Relaxed point defects in BeZn3O4 (Pmn21)

Each is one defect in a periodic cell, named by the atoms that it adds and removes. Nearby atoms may have rearranged, and its site needn't be the most stable one. Unless it was free, the lattice is the bulk crystal's, which may come from another functional.

One O vacancy (Be20O79Zn60, charge +2), loosely relaxed in r2SCAN+rVV10:
159
Lattice="-12.2866 0 0 -6.1433 -5.3349 9.9999 -6.1433 10.6697 5" pbc="T T T"
O -9.212 -0.649 1.949
O -3.072 -0.639 1.935
O -14.004 1.705 1.946
O -7.855 1.683 1.944
O -4.448 1.691 1.948
O -10.599 1.674 1.962
Zn -10.691 3.559 2.046
Zn -12.327 0.8 2.44
Zn -6.14 0.803 2.47
Be -9.205 0.905 2.481
Be -3.082 0.916 2.488
Zn -13.876 3.578 2.473
Zn -7.663 3.555 2.456
Zn -4.595 3.571 2.465
O -15.363 0.937 4.125
O -9.198 0.939 4.125
O -15.36 6.275 4.131
O -9.232 6.277 4.137
O -10.918 -1.687 4.444
O -7.48 -1.723 4.439
O -12.335 0.631 4.409
O -6.136 0.616 4.436
O -13.668 3.643 4.45
O -7.458 3.588 4.42
O -4.772 3.618 4.435
O -12.298 5.96 4.445
O -6.162 5.962 4.443
O -13.653 8.99 4.441
O -10.918 8.96 4.443
O -7.523 9.003 4.437
O -13.666 -1.714 4.45
O -4.758 -1.71 4.461
O -17.066 8.976 4.453
Be -12.31 -0.955 4.981
Zn -9.165 -0.907 4.953
Be -6.121 -0.938 4.996
Zn -15.359 -0.827 4.993
Zn -13.842 1.747 5.002
Zn -7.637 1.718 5.003
Zn -4.626 1.734 4.992
Be -6.101 4.399 4.984
Zn -15.43 4.524 4.982
Zn -16.92 7.093 4.977
Zn -13.847 7.145 4.981
Zn -10.777 7.099 5.01
Zn -7.635 7.159 4.975
Zn -15.361 9.848 4.978
Be -12.277 9.751 4.986
Be -6.148 9.752 4.989
Zn -9.234 9.871 4.97
Zn -10.74 1.338 5.116
Be -12.675 4.626 5.127
Zn -8.827 4.706 5.094
O -6.132 -0.952 6.635
O -12.283 -0.919 6.61
O -12.295 4.391 6.602
O -6.157 4.379 6.613
O -18.438 9.705 6.623
O -12.277 9.711 6.62
O -13.988 -3.636 6.949
O -10.588 -3.627 6.934
O -7.85 -3.631 6.949
O -9.219 -0.622 6.913
O -15.352 4.688 6.935
O -9.217 4.676 6.946
O -16.728 7.019 6.938
O -13.979 7.015 6.937
O -7.858 7.016 6.932
O -4.443 -3.629 6.981
O -15.356 -0.631 6.965
O -16.729 1.702 6.952
O -13.989 1.71 6.951
O -10.597 1.712 6.958
O -7.844 1.696 6.954
O -10.586 7.023 6.959
Zn -13.826 -1.757 7.468
Zn -10.739 -1.751 7.474
Zn -16.874 -1.748 7.516
Zn -7.697 -1.749 7.476
Zn -12.325 0.812 7.523
Zn -6.133 0.811 7.481
Be -15.361 0.933 7.495
Be -9.193 0.916 7.502
Zn -16.889 3.583 7.49
Zn -13.856 3.574 7.529
Zn -10.748 3.591 7.493
Zn -7.666 3.557 7.535
Zn -18.432 6.153 7.467
Be -15.354 6.25 7.481
Zn -12.281 6.181 7.516
Be -9.223 6.267 7.504
Zn -16.881 8.899 7.473
Zn -13.823 8.908 7.474
Zn -10.729 8.922 7.501
Zn -7.708 8.908 7.49
O -15.341 -4.395 9.129
O -9.226 -4.377 9.117
O -9.214 0.949 9.123
O -15.351 0.977 9.131
O -15.356 6.282 9.113
O -9.222 6.268 9.125
O -12.274 -4.702 9.436
O -6.162 -4.696 9.445
O -13.632 -1.705 9.44
O -10.912 -1.687 9.438
O -7.509 -1.688 9.444
O -18.428 0.643 9.448
O -17.059 3.644 9.448
O -10.916 3.633 9.439
O -18.434 5.97 9.428
O -17.04 -1.696 9.522
O -12.288 0.649 9.462
O -19.799 3.633 9.472
O -13.651 3.645 9.464
O -12.276 5.969 9.453
Zn -16.912 -3.633 9.933
Zn -15.292 -0.791 9.915
Zn -13.788 -3.594 9.977
Zn -10.771 -3.57 9.984
Zn -7.684 -3.573 9.976
Be -18.453 -0.901 9.978
Be -12.273 -0.916 9.987
Zn -9.217 -0.82 9.965
Zn -19.956 1.746 10.001
Zn -16.91 1.768 9.993
Zn -13.802 1.77 10.019
Zn -10.754 1.753 10.001
Be -18.426 4.419 9.993
Be -12.278 4.413 9.997
Zn -15.36 4.525 9.981
Zn -9.214 4.513 9.988
Zn -19.958 7.07 9.987
Zn -16.912 7.078 9.973
Zn -13.809 7.065 9.993
Zn -10.756 7.082 10.016
O -18.469 -0.925 11.646
O -12.28 -0.935 11.62
O -18.426 4.393 11.623
O -12.281 4.391 11.625
O -15.332 -0.635 11.947
O -9.226 -0.628 11.935
O -21.506 4.704 11.943
O -15.363 4.708 11.938
O -20.141 1.707 11.963
O -16.729 1.69 11.963
O -13.997 1.703 11.975
O -10.584 1.703 11.96
Zn -12.284 0.828 12.469
Be -21.508 0.925 12.492
Zn -18.442 0.853 12.467
Be -15.365 0.932 12.492
Zn -19.979 3.602 12.478
Zn -16.877 3.592 12.479
Zn -13.841 3.603 12.474
Zn -10.736 3.589 12.489
Zn -18.425 6.157 12.471
Zn -12.297 6.155 12.472
Be -21.497 6.258 12.493
Be -15.366 6.267 12.483

One Zn vacancy (Be20O80Zn59, charge -2), relaxed in r2SCAN+rVV10:
159
Lattice="-12.2866 0 0 -6.1433 -5.3349 9.9999 -6.1433 10.6697 5" pbc="T T T"
O -9.183 -0.62 1.935
O -3.107 -0.618 1.932
O -10.399 1.785 1.926
O -1.889 1.787 1.927
O -7.766 1.7 1.967
O -4.524 1.701 1.966
Zn -6.144 0.777 2.513
Be -9.185 0.961 2.477
Be -3.105 0.963 2.476
Zn -13.819 3.555 2.475
Zn -10.754 3.552 2.475
Zn -7.698 3.589 2.47
Zn -4.597 3.589 2.471
O -15.404 0.946 4.127
O -9.172 0.947 4.129
O -15.383 6.314 4.124
O -9.196 6.315 4.123
O -7.504 3.66 4.448
O -4.784 3.662 4.449
O -12.289 5.997 4.447
O -6.149 6.009 4.442
O -17.045 8.979 4.381
O -13.658 8.989 4.446
O -10.916 8.99 4.444
O -7.531 8.984 4.377
O -13.664 -1.699 4.472
O -10.909 -1.7 4.472
O -7.51 -1.695 4.457
O -4.778 -1.698 4.459
O -6.143 0.638 4.483
O -13.659 3.669 4.451
O -10.913 3.671 4.451
O -12.287 0.612 4.657
Zn -13.781 1.739 4.859
Zn -10.795 1.743 4.862
Be -12.286 -0.909 5.038
Be -6.143 -0.923 5.009
Zn -15.353 -0.807 4.981
Zn -9.22 -0.806 4.982
Zn -7.662 1.775 4.998
Zn -4.624 1.778 4.997
Be -12.286 4.425 4.984
Be -6.144 4.45 4.988
Zn -15.362 4.536 4.952
Zn -9.208 4.538 4.954
Zn -16.921 7.135 5.028
Zn -13.822 7.106 4.978
Zn -10.757 7.108 4.978
Zn -7.661 7.142 5.025
Be -6.144 9.735 4.975
Be -12.287 9.758 4.994
Zn -15.379 9.864 4.976
Zn -9.196 9.871 4.972
O -18.432 9.607 6.521
O -6.147 -0.963 6.642
O -12.284 4.396 6.619
O -6.144 4.438 6.628
O -12.287 9.698 6.627
O -12.288 -1.042 6.685
O -13.998 -3.647 6.943
O -10.576 -3.648 6.943
O -7.843 -3.644 6.929
O -4.441 -3.644 6.929
O -15.378 -0.644 6.949
O -14.018 1.698 6.917
O -10.557 1.7 6.919
O -15.367 4.714 6.927
O -9.202 4.717 6.928
O -13.985 7.034 6.943
O -10.588 7.034 6.943
O -9.199 -0.645 6.951
O -16.743 1.708 6.964
O -7.833 1.707 6.965
O -16.711 7.085 6.977
O -7.862 7.087 6.976
Zn -12.287 0.808 7.346
Zn -13.848 3.566 7.436
Zn -10.718 3.568 7.437
Zn -16.885 -1.774 7.513
Zn -13.867 -1.768 7.515
Zn -10.71 -1.77 7.515
Zn -7.694 -1.775 7.517
Zn -6.144 0.805 7.484
Be -15.361 0.922 7.481
Be -9.215 0.922 7.482
Zn -16.889 3.602 7.479
Zn -7.683 3.602 7.479
Zn -18.431 6.235 7.461
Zn -12.286 6.156 7.46
Be -15.366 6.277 7.484
Be -9.206 6.28 7.485
Zn -13.851 8.917 7.494
Zn -10.722 8.916 7.495
Zn -16.94 9.077 7.509
Zn -7.639 9.079 7.509
O -15.37 -4.381 9.114
O -9.202 -4.375 9.113
O -15.369 0.926 9.122
O -9.208 0.926 9.124
O -15.353 6.273 9.12
O -9.213 6.274 9.12
O -12.287 -4.693 9.438
O -6.143 -4.708 9.395
O -18.43 0.63 9.447
O -12.288 0.625 9.37
O -19.793 3.629 9.447
O -17.063 3.63 9.447
O -13.656 3.629 9.415
O -10.912 3.631 9.416
O -18.427 5.97 9.433
O -12.286 5.972 9.423
O -17.072 -1.721 9.461
O -13.668 -1.704 9.473
O -10.912 -1.703 9.473
O -7.505 -1.719 9.463
Zn -13.797 1.733 9.94
Zn -10.781 1.735 9.94
Zn -15.352 4.505 9.948
Zn -9.215 4.505 9.949
Zn -13.825 -3.596 10.006
Zn -10.749 -3.594 10.004
Be -18.431 -0.938 9.998
Be -12.289 -0.915 9.979
Zn -15.384 -0.842 9.999
Zn -9.197 -0.843 10.001
Zn -19.953 1.739 9.99
Zn -16.906 1.742 9.99
Be -18.428 4.417 9.986
Be -12.285 4.407 9.951
Zn -19.947 7.09 9.975
Zn -16.902 7.089 9.974
Zn -13.805 7.089 9.972
Zn -10.762 7.084 9.973
Zn -16.951 -3.641 10.088
Zn -7.617 -3.639 10.09
O -18.43 -0.915 11.631
O -12.29 -0.909 11.62
O -18.429 4.402 11.622
O -12.284 4.391 11.58
O -13.989 1.706 11.91
O -10.59 1.706 11.911
O -21.496 4.703 11.912
O -15.359 4.705 11.911
O -15.358 -0.608 11.957
O -9.221 -0.61 11.959
O -20.137 1.718 11.953
O -16.728 1.718 11.954
Zn -13.838 3.586 12.438
Zn -10.731 3.586 12.443
Zn -18.432 0.833 12.48
Zn -12.29 0.846 12.475
Be -21.514 0.938 12.486
Be -15.351 0.939 12.485
Zn -19.98 3.603 12.49
Zn -16.875 3.604 12.487
Zn -12.285 6.148 12.462
Zn -18.431 6.175 12.477
Be -21.508 6.255 12.487
Be -15.35 6.257 12.487
